Relaxed point defects in Na2Al2Si2Te2Se5S (P1)

Each is one defect in a periodic cell, named by the atoms that it adds and removes. Nearby atoms may have rearranged, and its site needn't be the most stable one. Unless it was free, the lattice is the bulk crystal's, which may come from another functional.

One S vacancy (Al8Na8S3Se20Si8Te8, charge +2), loosely relaxed in r2SCAN+rVV10:
55
Lattice="5.9716 4.9787 9.5398 12.5994 -0.0485 0.0718 -4.1011 7.9845 -9.4284" pbc="T T T"
Na -3.001 8.481 -8.252
Na 3.706 8.266 -7.852
S -1.112 6.524 -6.011
S 5.252 6.56 -5.981
Si 0.983 6.785 -5.667
Si 7.356 6.808 -5.568
Te 1.749 9.175 -5.38
Te 8.183 9.172 -5.272
Na 4.786 4.658 -3.803
Te 1.732 5.719 -3.493
Na -0.331 10.954 -3.372
Te 7.965 5.746 -3.344
Na 11.116 5.157 -3.206
Al 2.647 8.16 -3.13
Al 8.921 8.15 -2.997
Se 4.975 8.467 -2.703
Se 11.271 8.289 -2.526
Se 1.855 9.169 -1.104
Se 0.979 2.676 -0.962
Se 8.177 9.206 -0.989
Si 3.257 2.843 -0.887
Se 7.336 2.305 -0.775
Se 4.193 4.962 -0.82
Si 4.117 9.368 -0.789
Si 10.436 9.319 -0.652
Si 9.591 2.907 -0.582
Se 4.82 11.538 -0.469
Se 11.221 11.468 -0.405
Se 10.067 5.107 -0.263
Al 5.606 3.617 0.496
Se 4.1 1.881 1.013
Se 4.805 8.312 1.124
Se 10.442 1.862 1.237
Na 1.728 7.37 1.225
Na 8.158 7.347 1.26
Se 11.127 8.297 1.281
Al 5.564 10.544 1.593
Al 11.07 4.133 1.711
Al 11.965 10.512 1.667
Se 7.258 4.513 1.97
Se 13.401 4.556 2.008
Se 7.902 10.809 2.033
Se 14.28 10.817 2.126
S 10.387 4.967 3.698
Si 6.585 5.324 3.922
Si 12.483 5.347 3.938
Te 6.621 7.711 4.244
Te 13.101 7.764 4.326
Te 6.835 4.142 6.026
Te 13.41 4.229 6.01
Na 10.294 3.234 6.141
Al 7.555 6.659 6.521
Al 14.052 6.705 6.473
Se 9.913 6.813 6.707
Se 16.347 7.146 6.959

One S vacancy (Al8Na8S3Se20Si8Te8, charge +1, atomic moments summing to 0.5 μB), loosely relaxed in r2SCAN+rVV10:
55
Lattice="5.9716 4.9787 9.5398 12.5994 -0.0485 0.0718 -4.1011 7.9845 -9.4284" pbc="T T T"
Na -3.016 8.533 -8.288
Na 3.675 8.323 -7.841
S 5.262 6.545 -5.961
S -1.085 6.572 -5.996
Si 1.014 6.813 -5.649
Si 7.368 6.805 -5.562
Te 1.773 9.198 -5.35
Te 8.164 9.172 -5.248
Na 4.793 4.603 -3.828
Te 1.778 5.741 -3.488
Na 11.195 4.974 -3.356
Te 8.021 5.724 -3.363
Na -0.211 11.061 -3.225
Al 2.673 8.178 -3.109
Al 8.941 8.14 -2.985
Se 4.999 8.512 -2.673
Se 11.288 8.328 -2.53
Se 1.865 9.137 -1.063
Se 1.022 2.662 -1.026
Si 3.291 2.826 -0.923
Se 8.183 9.133 -0.949
Se 7.339 2.326 -0.79
Se 4.205 4.954 -0.843
Si 4.12 9.389 -0.756
Si 9.593 2.889 -0.598
Si 10.437 9.301 -0.637
Se 11.176 11.468 -0.369
Se 4.808 11.56 -0.428
Se 10.1 5.086 -0.32
Al 5.626 3.664 0.533
Se 4.127 1.881 0.983
Se 10.437 1.86 1.238
Na 1.811 7.317 1.236
Se 4.822 8.335 1.153
Se 11.16 8.286 1.287
Na 8.139 7.315 1.406
Al 5.58 10.566 1.62
Al 11.071 4.138 1.674
Al 11.967 10.508 1.679
Se 7.19 4.54 2.04
Se 13.412 4.519 1.99
Se 7.919 10.84 2.038
Se 14.283 10.841 2.115
S 10.391 5.004 3.645
Si 5.993 5.293 3.864
Si 12.49 5.324 3.913
Te 6.604 7.714 4.24
Te 13.16 7.727 4.31
Te 6.827 4.193 5.99
Te 13.373 4.198 6.002
Na 10.124 3.363 6.102
Al 7.592 6.649 6.417
Al 14.051 6.66 6.487
Se 9.965 6.805 6.677
Se 16.351 7.062 6.969

One Te vacancy (Al8Na8S4Se20Si8Te7, charge +2), loosely relaxed in r2SCAN+rVV10:
55
Lattice="5.9716 4.9787 9.5398 12.5994 -0.0485 0.0718 -4.1011 7.9845 -9.4284" pbc="T T T"
S -1.067 6.823 -6.053
S 5.268 6.578 -6.02
Si 1.041 6.936 -5.742
Si 7.359 6.856 -5.613
Te 2.138 9.261 -5.408
Te 8.066 9.247 -5.207
Na 4.901 4.696 -3.832
Te 1.777 5.778 -3.63
Te 8.028 5.742 -3.433
Na 11.162 5.076 -3.283
Al 2.689 8.172 -3.042
Al 8.927 8.159 -2.995
Se 5.016 8.404 -2.585
Se 11.296 8.414 -2.636
Se 7.341 2.628 -1.044
Se 1.878 9.155 -1.031
Se 1.076 2.425 -0.851
Se 8.225 9.094 -0.914
Si 3.331 2.892 -0.762
Si 9.591 2.898 -0.784
Si 4.124 9.405 -0.754
Si 10.485 9.349 -0.699
Se 3.901 5.1 -0.564
Se 4.907 11.637 -0.596
Se 11.196 11.522 -0.457
Se 10.218 5.089 -0.407
Na 7.56 0.5 1.015
Se 10.347 1.836 1.094
Se 4.214 1.876 1.085
Na 8.477 7.066 1.23
Na 1.685 7.185 1.153
Se 11.271 8.355 1.208
Se 4.837 8.539 1.219
Al 4.782 4.162 1.421
Al 11.037 4.065 1.609
Al 12.015 10.61 1.609
Al 5.583 10.762 1.593
Na 1.371 0.886 1.676
Se 7.15 4.42 1.952
Se 13.365 4.418 2.044
Se 7.923 10.94 1.969
Se 14.323 11.006 2.046
S 4.087 4.794 3.527
S 10.298 5.024 3.536
Si 6.036 4.147 3.856
Si 12.396 5.328 3.908
Te 13.134 7.721 4.207
Na 10.02 3.062 5.682
Na 16.066 3.223 6.042
Te 13.123 4.275 6.085
Te 6.785 3.978 6.175
Al 14.079 6.708 6.426
Se 16.428 7.06 6.792
Se 10.088 6.881 6.853
Al 8.109 5.758 7.418

One Te vacancy (Al8Na8S4Se20Si8Te7, charge +1, atomic moments summing to 0.5 μB), loosely relaxed in r2SCAN+rVV10:
55
Lattice="5.9716 4.9787 9.5398 12.5994 -0.0485 0.0718 -4.1011 7.9845 -9.4284" pbc="T T T"
Na 3.334 8.52 -8.29
Na -2.537 8.767 -7.659
S -1.074 6.532 -5.993
S 5.264 6.582 -6.025
Si 1.05 6.753 -5.645
Si 7.36 6.851 -5.64
Te 1.772 9.234 -5.4
Te 8.087 9.239 -5.242
Na 4.902 4.748 -3.778
Te 1.798 5.685 -3.48
Te 8.039 5.745 -3.459
Na 11.189 5.042 -3.305
Al 2.616 8.187 -3.13
Al 8.928 8.16 -3.017
Se 11.286 8.438 -2.654
Se 4.965 8.454 -2.698
Se 7.332 2.615 -1.054
Se 1.863 9.162 -1.066
Se 8.209 9.083 -0.942
Si 9.578 2.898 -0.787
Si 4.109 9.389 -0.809
Se 1.079 2.395 -0.734
Si 3.312 2.956 -0.719
Si 10.466 9.363 -0.722
Se 3.857 5.175 -0.561
Se 11.142 11.544 -0.462
Se 4.938 11.583 -0.506
Se 10.229 5.087 -0.437
Se 10.315 1.851 1.105
Se 4.238 2.007 1.131
Na 1.733 7.185 1.111
Se 4.817 8.393 1.116
Se 11.275 8.363 1.177
Na 8.498 7.131 1.285
Al 4.808 4.321 1.44
Al 11.037 4.076 1.589
Al 5.615 10.571 1.627
Al 11.988 10.625 1.586
Se 7.187 4.549 1.864
Se 13.364 4.435 2.032
Se 7.944 10.764 2.04
Se 14.302 10.995 2.013
S 4.197 5.04 3.521
S 10.302 5.055 3.51
Si 6.112 4.168 3.815
Si 12.399 5.346 3.888
Te 13.129 7.734 4.204
Na 9.992 3.094 5.626
Na 16.164 3.249 5.926
Te 6.898 4.053 6.145
Te 13.139 4.272 6.05
Al 14.08 6.706 6.418
Se 16.425 7.046 6.799
Se 10.076 6.921 6.915
Al 8.128 5.751 7.516

One interstitial Si atom (Al8Na8S4Se20Si9Te8, charge +2), loosely relaxed in r2SCAN+rVV10:
57
Lattice="5.9716 4.9787 9.5398 12.5994 -0.0485 0.0718 -4.1011 7.9845 -9.4284" pbc="T T T"
Na 3.206 8.508 -8.217
Na -2.731 8.404 -8.124
S -0.9 6.554 -6
S 5.405 6.506 -5.948
Si 1.209 6.804 -5.661
Si 7.511 6.742 -5.608
Te 1.934 9.203 -5.351
Te 8.24 9.142 -5.315
Na 5.037 4.626 -3.67
Te 1.991 5.74 -3.5
Te 8.225 5.683 -3.42
Na 11.448 5.115 -3.23
Al 9.08 8.12 -3.054
Al 2.794 8.207 -3.082
Se 11.458 8.404 -2.699
Se 5.129 8.58 -2.717
Se 7.22 2.58 -0.973
Se 2.017 9.098 -1.005
Se 8.377 9.143 -1.015
Se 0.943 2.615 -0.934
Si 10.633 9.3 -0.782
Si 4.271 9.387 -0.76
Si 3.234 2.83 -0.741
Si 9.423 2.908 -0.563
Se 3.944 5.001 -0.545
Se 4.927 11.569 -0.416
Se 11.284 11.57 -0.412
Se 10.128 5.055 -0.333
Se 5.047 8.32 1.114
Se 4.037 1.859 1.178
Se 11.328 8.329 1.153
Se 10.193 1.833 1.283
Na 2.168 7.104 1.277
Na 8.209 7.264 1.36
Al 4.726 4.148 1.547
Al 5.758 10.556 1.602
Al 11.009 4.086 1.693
Al 12.073 10.536 1.669
Se 13.34 4.41 2.028
Se 8.099 10.822 2.018
Se 14.407 10.795 2.057
Se 6.998 4.511 2.191
S 3.809 5.121 3.397
S 10.338 5.042 3.633
Si 12.448 5.288 3.942
Si 5.85 5.437 3.931
Te 13.266 7.644 4.315
Te 6.641 7.785 4.339
Na 2.989 2.496 4.37
Na 10.076 3.418 6.117
Te 13.22 4.111 6.061
Te 6.45 4.269 6.174
Al 7.607 6.696 6.487
Al 13.972 6.524 6.559
Se 9.958 6.835 6.859
Se 16.383 6.843 7.102
Si 17.51 5.082 8.444

One interstitial Si atom (Al8Na8S4Se20Si9Te8, charge +3, atomic moments summing to 0.6 μB), relaxed in r2SCAN+rVV10:
57
Lattice="5.9716 4.9787 9.5398 12.5994 -0.0485 0.0718 -4.1011 7.9845 -9.4284" pbc="T T T"
Na 3.467 8.588 -7.928
S -1.156 6.505 -6
S 5.35 6.595 -5.832
Si 0.913 6.862 -5.651
Si 7.474 6.718 -5.549
Te 8.393 9.088 -5.296
Te 1.507 9.305 -5.28
Na 11.259 4.652 -3.528
Na 4.959 4.867 -3.535
Te 1.759 5.795 -3.526
Te 8.148 5.675 -3.338
Al 2.574 8.241 -3.099
Al 9.02 8.104 -2.922
Se 4.933 8.534 -2.775
Na 12.621 11.156 -2.655
Se 11.331 8.381 -2.417
Se 0.905 2.757 -1.19
Se 1.872 9.18 -1.02
Se 7.359 2.434 -0.915
Si 3.119 3.053 -0.872
Se 8.143 9.113 -0.949
Si 4.147 9.43 -0.818
Si 9.612 2.761 -0.658
Se 3.889 5.206 -0.636
Si 10.386 9.32 -0.548
Se 4.8 11.614 -0.49
Se 10.291 4.928 -0.293
Se 11.053 11.499 -0.209
Na 0.353 0.145 0.189
Se 4.935 8.384 1.057
Se 10.414 1.674 1.219
Se 3.808 2.073 1.161
Na 8.275 7.04 1.185
Al 4.866 4.286 1.301
Na 2.07 7.442 1.399
Se 11.082 8.273 1.368
Al 5.58 10.639 1.573
Al 11.084 3.892 1.707
Al 11.888 10.483 1.803
Se 7.125 4.388 1.925
Se 13.524 4.422 2.045
Se 7.896 11.043 2.019
Se 14.259 10.696 2.114
Si 2.594 3.032 3.234
S 3.99 5.11 3.288
S 10.46 4.861 3.647
Si 6.17 5.278 3.803
Si 12.517 5.275 4
Te 6.803 7.694 4.079
Te 13.143 7.664 4.347
Te 6.993 4.232 5.93
Te 13.456 4.083 6.016
Na 10.266 3.253 6.167
Al 7.743 6.729 6.335
Al 14.123 6.588 6.529
Se 16.449 6.871 6.941
Se 10.068 7.002 6.889

One interstitial Si atom (Al8Na8S4Se20Si9Te8, charge +1, atomic moments summing to 0.5 μB), loosely relaxed in r2SCAN+rVV10:
57
Lattice="5.9716 4.9787 9.5398 12.5994 -0.0485 0.0718 -4.1011 7.9845 -9.4284" pbc="T T T"
Na 3.364 8.435 -8.256
Na -2.777 8.478 -8.216
S 5.379 6.492 -6.034
S -0.893 6.577 -6.013
Si 7.472 6.741 -5.657
Si 1.219 6.814 -5.687
Te 1.957 9.206 -5.37
Te 8.21 9.132 -5.309
Na 5.028 4.637 -3.716
Te 8.162 5.634 -3.483
Te 1.991 5.745 -3.526
Na 11.425 5.145 -3.271
Al 2.777 8.208 -3.089
Al 8.999 8.058 -3.044
Se 11.358 8.284 -2.677
Se 5.108 8.573 -2.707
Se 7.233 2.58 -0.965
Se 8.226 8.956 -0.99
Se 1.991 9.06 -1.003
Se 1.01 2.718 -0.935
Si 3.286 2.897 -0.773
Si 10.504 9.222 -0.742
Si 4.239 9.369 -0.748
Si 9.428 2.963 -0.558
Se 4.045 5.052 -0.554
Se 11.385 11.556 -0.52
Se 4.9 11.557 -0.422
Se 10.117 5.112 -0.315
Se 4.061 1.879 1.134
Se 5.003 8.331 1.147
Se 11.313 8.271 1.2
Se 10.203 1.895 1.298
Na 2.15 7.072 1.293
Na 8.249 7.21 1.433
Al 4.777 4.146 1.533
Al 12.068 10.515 1.568
Al 5.744 10.563 1.593
Al 11.002 4.143 1.707
Se 8.087 10.826 1.982
Se 14.4 10.825 2.018
Se 13.338 4.399 2.055
Se 7.043 4.487 2.184
S 3.855 5.089 3.391
S 10.34 5.054 3.671
Si 12.456 5.279 3.972
Si 5.899 5.392 3.953
Te 13.286 7.628 4.321
Te 6.671 7.758 4.317
Na 3.045 2.484 4.485
Te 13.253 4.12 6.089
Na 10.059 3.436 6.15
Te 6.421 4.324 6.25
Al 7.609 6.713 6.511
Al 14.038 6.539 6.571
Se 9.981 6.871 6.831
Se 16.419 6.934 7.123
Si 17.436 5.177 8.617

S in place of one Na atom (Al8Na7S5Se20Si8Te8, charge -2, atomic moments summing to 0.5 μB), loosely relaxed in r2SCAN+rVV10:
56
Lattice="5.9716 4.9787 9.5398 12.5994 -0.0485 0.0718 -4.1011 7.9845 -9.4284" pbc="T T T"
Na -2.657 8.435 -8.03
S -1.085 6.47 -6.16
S 5.233 6.566 -5.858
Si 1.041 6.955 -5.783
Si 7.35 6.783 -5.571
Te 8.181 9.133 -5.237
Te 1.066 9.449 -4.966
Na -1.316 4.832 -3.703
Te 1.74 5.751 -3.598
Na 4.882 5.056 -3.431
Te 8.098 5.662 -3.422
Al 8.989 8.088 -2.963
Al 2.295 8.244 -3.033
Se 4.73 8.49 -2.82
Se 11.264 8.369 -2.426
Se 1.127 2.501 -1.079
Se 7.358 2.544 -1.087
Se 8.095 9.065 -0.982
Si 3.35 2.888 -0.859
Si 9.597 2.857 -0.755
Se 1.836 8.835 -0.752
Si 4.064 9.239 -0.771
Si 10.35 9.349 -0.599
Se 3.944 5.083 -0.534
Se 4.746 11.431 -0.503
Se 10.247 5.035 -0.414
Se 10.985 11.527 -0.262
Se 4.162 1.864 1.023
Se 5.025 8.225 1.047
Na 7.195 0.567 1.153
Se 10.285 1.806 1.157
Na 8.284 7.124 1.269
Se 11.058 8.323 1.334
Al 4.831 4.131 1.484
Na 2.362 6.891 1.484
Al 5.671 10.483 1.511
Al 11.042 4.028 1.615
Al 11.817 10.557 1.729
Se 7.144 4.459 1.913
Se 7.963 10.866 1.905
Se 13.384 4.312 1.976
Se 14.175 10.854 2.068
S 4.06 5.116 3.341
S 10.396 4.944 3.587
Si 6.138 5.382 3.769
Si 12.509 5.208 3.896
Te 6.875 7.773 4.125
Te 13.264 7.597 4.188
Te 6.99 4.284 5.903
Na 10.168 3.199 6.023
Te 13.357 4.127 5.995
S 4.6 3.363 6.298
Al 7.878 6.711 6.307
Al 14.177 6.559 6.42
Se 10.217 7.126 6.719
Se 16.485 6.98 6.881

S in place of one Al atom (Al7Na8S5Se20Si8Te8, charge +2, atomic moments summing to 0.6 μB), relaxed in r2SCAN+rVV10:
56
Lattice="5.9716 4.9787 9.5398 12.5994 -0.0485 0.0718 -4.1011 7.9845 -9.4284" pbc="T T T"
Na 3.595 8.405 -8.29
Na -2.975 8.486 -8.162
S 5.281 6.55 -6.014
S -1.01 6.757 -5.898
Si 7.374 6.8 -5.595
Si 1.078 6.905 -5.502
Te 8.123 9.185 -5.282
Te 2.255 9.24 -5.208
Na 4.937 4.815 -3.716
Na 11.133 4.973 -3.425
Te 8.046 5.731 -3.402
Te 1.785 5.751 -3.371
Al 8.967 8.167 -3.018
Al 2.869 8.084 -2.89
Se 11.333 8.402 -2.647
Se 5.185 8.354 -2.41
Se 1.014 2.575 -1.176
Se 7.286 2.481 -1.005
Se 2.029 9.124 -0.922
Se 8.268 9.148 -0.947
Si 9.544 2.849 -0.809
Si 3.285 2.925 -0.732
Si 10.531 9.335 -0.708
Si 4.278 9.378 -0.572
Se 10.165 5.04 -0.475
Se 3.9 5.091 -0.521
Se 11.274 11.491 -0.449
Se 4.926 11.574 -0.385
Se 10.395 1.805 1.045
Na 8.354 6.988 1.069
Se 3.943 1.873 1.151
Se 11.246 8.293 1.195
Na 1.929 7.211 1.346
Se 4.955 8.443 1.434
Al 4.676 4.132 1.534
Al 10.995 4.065 1.556
Al 12.01 10.524 1.626
Al 5.675 10.719 1.72
Se 7.018 4.421 1.908
Se 13.326 4.446 1.927
Se 14.327 10.823 2.12
Se 8.012 10.986 2.18
S 10.275 4.943 3.519
S 3.963 5.085 3.461
Si 6.061 5.219 3.796
Si 12.37 5.271 3.854
Te 13.047 7.673 4.238
Te 6.882 7.593 4.28
Na 10.039 3.053 5.817
Na 16.087 3.194 5.843
Te 6.668 3.878 5.862
Te 13.118 4.189 6.015
S 7.75 6.537 6.434
Al 14.015 6.62 6.424
Se 16.355 7.019 6.763
Se 10.084 6.97 6.86

Se in place of one Na atom (Al8Na7S4Se21Si8Te8, charge -3), loosely relaxed in r2SCAN+rVV10:
56
Lattice="5.9716 4.9787 9.5398 12.5994 -0.0485 0.0718 -4.1011 7.9845 -9.4284" pbc="T T T"
S -1.037 6.553 -6.064
S 5.444 6.513 -5.94
Te 8.625 9.004 -5.94
Si 1.033 6.872 -5.691
Si 7.607 6.681 -5.617
Te 1.775 9.269 -5.309
Na 6.197 10.803 -3.657
Na 5.071 4.945 -3.471
Te 1.773 5.749 -3.547
Na 11.176 4.969 -3.399
Te 8.134 5.781 -3.321
Al 2.633 8.16 -3.108
Al 8.685 8.512 -3.115
Se 4.991 8.282 -2.722
Se 11.194 8.472 -2.615
Se 0.983 2.949 -1.244
Se 1.947 9.136 -1.056
Se 7.214 2.644 -1.038
Si 3.199 3.025 -0.78
Si 4.23 9.314 -0.813
Si 9.457 2.881 -0.657
Se 8.238 8.995 -0.666
Si 10.474 9.25 -0.618
Se 5.02 11.429 -0.645
Se 3.921 5.196 -0.439
Se 10.261 5.004 -0.315
Se 11.248 11.405 -0.278
Se 0.663 0.541 0.961
Na 7.222 0.605 1.12
Se 3.917 1.972 1.114
Se 4.925 8.343 1.137
Se 11.315 8.173 1.244
Se 9.993 1.819 1.259
Na 1.929 7.209 1.307
Na 8.545 6.956 1.374
Al 5.635 10.623 1.523
Al 4.753 4.14 1.552
Al 11.04 3.9 1.703
Al 12.088 10.401 1.741
Se 7.085 4.454 1.985
Se 7.977 10.965 1.989
Se 13.354 4.366 2.065
Se 14.382 10.318 2.247
S 4.067 5.045 3.54
S 10.333 4.826 3.665
Si 6.16 5.351 3.868
Si 12.435 5.189 3.983
Te 6.888 7.749 4.097
Te 13.102 7.595 4.3
Na 3.808 3.237 6.041
Te 6.959 4.342 6.039
Te 13.259 4.114 6.142
Al 7.78 6.829 6.385
Al 14.032 6.614 6.504
Se 10.108 7.1 6.857
Se 16.353 6.986 6.96

Te in place of one Al atom (Al7Na8S4Se20Si8Te9, charge +2, atomic moments summing to 0.6 μB), relaxed in r2SCAN+rVV10:
56
Lattice="5.9716 4.9787 9.5398 12.5994 -0.0485 0.0718 -4.1011 7.9845 -9.4284" pbc="T T T"
Na 3.592 8.343 -8.285
Na -2.904 8.493 -8.134
S 5.298 6.559 -6.03
S -1.003 6.69 -5.968
Si 1.091 6.83 -5.582
Si 7.394 6.787 -5.617
Te 2.157 9.158 -5.307
Te 8.162 9.165 -5.294
Na 4.951 4.968 -3.631
Na 11.139 4.966 -3.43
Te 1.771 5.709 -3.416
Te 8.056 5.72 -3.415
Al 2.805 8.078 -2.975
Al 8.983 8.142 -3.025
Se 11.343 8.363 -2.64
Se 4.434 2.239 -2.479
Se 5.131 8.332 -2.497
Se 7.309 2.471 -0.964
Se 1.076 2.63 -1.031
Se 1.985 9.133 -1.005
Se 8.268 9.133 -0.971
Si 9.562 2.865 -0.769
Si 10.533 9.319 -0.714
Si 4.233 9.366 -0.658
Si 3.339 3.029 -0.619
Se 11.286 11.471 -0.474
Se 4.919 11.556 -0.461
Se 10.162 5.058 -0.436
Se 3.857 5.217 -0.393
Se 10.382 1.818 1.091
Na 8.302 6.995 1.067
Se 11.238 8.29 1.202
Se 3.966 1.936 1.253
Na 1.827 7.251 1.309
Se 4.898 8.418 1.332
Al 10.966 4.08 1.605
Al 4.66 4.199 1.61
Al 12.014 10.522 1.61
Al 5.668 10.669 1.642
Se 7.008 4.422 1.957
Se 13.293 4.461 1.974
Se 14.335 10.817 2.089
Se 8.007 10.872 2.109
S 3.937 5.153 3.521
S 10.254 4.956 3.581
Si 6.037 5.239 3.826
Si 12.357 5.288 3.905
Te 6.841 7.651 4.161
Te 13.057 7.676 4.273
Na 10.045 2.957 5.749
Na 16.011 3.072 5.657
Te 6.567 3.823 5.885
Te 13.119 4.2 6.052
Te 7.939 6.402 6.414
Al 14.043 6.623 6.453
Se 16.38 7.034 6.807

Na in place of one S atom (Al8Na9S3Se20Si8Te8, charge +3), loosely relaxed in r2SCAN+rVV10:
56
Lattice="5.9716 4.9787 9.5398 12.5994 -0.0485 0.0718 -4.1011 7.9845 -9.4284" pbc="T T T"
Na -2.955 8.504 -8.198
Na 3.81 8.31 -7.662
S -1.057 6.53 -6.033
S 5.333 6.513 -5.898
Si 1.025 6.802 -5.626
Si 7.434 6.776 -5.48
Te 1.77 9.183 -5.27
Te 8.274 9.135 -5.197
Na 4.813 4.637 -3.721
Na 10.979 4.779 -3.715
Te 1.762 5.673 -3.466
Te 8.031 5.712 -3.251
Na -0.242 10.973 -3.219
Al 2.715 8.113 -3.071
Al 9.005 8.107 -2.92
Se 5.045 8.42 -2.689
Se 11.356 8.275 -2.432
Se 1.959 9.001 -0.956
Se 1.035 2.712 -0.904
Se 8.239 9.198 -0.938
Si 3.323 2.836 -0.819
Se 4.273 4.946 -0.754
Se 7.404 2.232 -0.661
Si 4.232 9.281 -0.747
Na 12.793 6.278 -0.57
Si 10.487 9.332 -0.578
Si 9.658 2.832 -0.504
Se 4.853 11.479 -0.455
Se 11.278 11.467 -0.318
Se 10.07 5.052 -0.182
Al 5.661 3.586 0.576
Se 4.137 1.866 1.086
Se 5.047 8.272 1.151
Se 10.546 1.819 1.318
Na 8.188 7.318 1.307
Se 11.176 8.274 1.344
Al 5.695 10.554 1.595
Al 12.035 10.489 1.734
Al 11.092 4.1 1.811
Na 2.279 7.811 1.888
Se 13.427 4.655 2.014
Se 7.313 4.458 2.06
Se 8.007 10.84 2.103
Se 14.354 10.801 2.188
S 10.434 4.936 3.793
Si 6.624 5.27 4.007
Si 12.524 5.354 3.994
Te 6.701 7.673 4.297
Te 13.08 7.762 4.493
Te 13.495 4.177 6.012
Te 6.898 4.127 6.131
Na 10.411 3.227 6.263
Al 14.086 6.632 6.592
Al 7.612 6.652 6.595
Se 9.966 6.783 6.786
Se 16.401 7.042 7.046

Na in place of one S atom (Al8Na9S3Se20Si8Te8, charge +2, atomic moments summing to 0.5 μB), relaxed in r2SCAN+rVV10:
56
Lattice="5.9716 4.9787 9.5398 12.5994 -0.0485 0.0718 -4.1011 7.9845 -9.4284" pbc="T T T"
Na -2.932 8.527 -8.226
Na 3.787 8.344 -7.673
S -1.036 6.578 -6.014
S 5.35 6.507 -5.883
Si 1.05 6.828 -5.602
Si 7.454 6.77 -5.48
Te 8.257 9.136 -5.188
Te 1.807 9.2 -5.234
Na 11.061 4.607 -3.875
Na 4.824 4.612 -3.712
Te 1.797 5.691 -3.454
Te 8.113 5.693 -3.278
Na -0.157 11.09 -3.15
Al 2.733 8.123 -3.04
Al 9.031 8.108 -2.92
Se 5.063 8.439 -2.646
Se 11.376 8.336 -2.444
Se 1.076 2.683 -0.952
Se 1.966 8.977 -0.914
Se 8.248 9.138 -0.91
Si 3.353 2.815 -0.837
Se 4.276 4.937 -0.757
Se 7.406 2.262 -0.678
Si 4.236 9.291 -0.703
Na 12.809 6.273 -0.609
Si 10.489 9.329 -0.571
Si 9.658 2.829 -0.523
Se 4.852 11.487 -0.407
Se 11.242 11.478 -0.286
Se 10.092 5.049 -0.222
Al 5.681 3.63 0.624
Se 4.168 1.86 1.071
Se 5.058 8.287 1.19
Se 10.542 1.824 1.309
Se 11.202 8.271 1.343
Na 8.186 7.26 1.422
Al 5.71 10.567 1.63
Al 12.04 10.49 1.743
Al 11.089 4.109 1.781
Na 2.296 7.764 1.885
Se 13.432 4.644 1.997
Se 7.255 4.477 2.136
Se 8.023 10.861 2.121
Se 14.362 10.807 2.178
S 10.431 4.97 3.749
Si 6.06 5.237 3.954
Si 12.522 5.343 3.977
Te 6.705 7.661 4.291
Te 13.111 7.744 4.484
Te 13.456 4.157 6.012
Te 6.89 4.16 6.095
Na 10.237 3.311 6.21
Al 7.651 6.626 6.507
Al 14.084 6.603 6.602
Se 10.019 6.778 6.773
Se 16.402 6.986 7.048
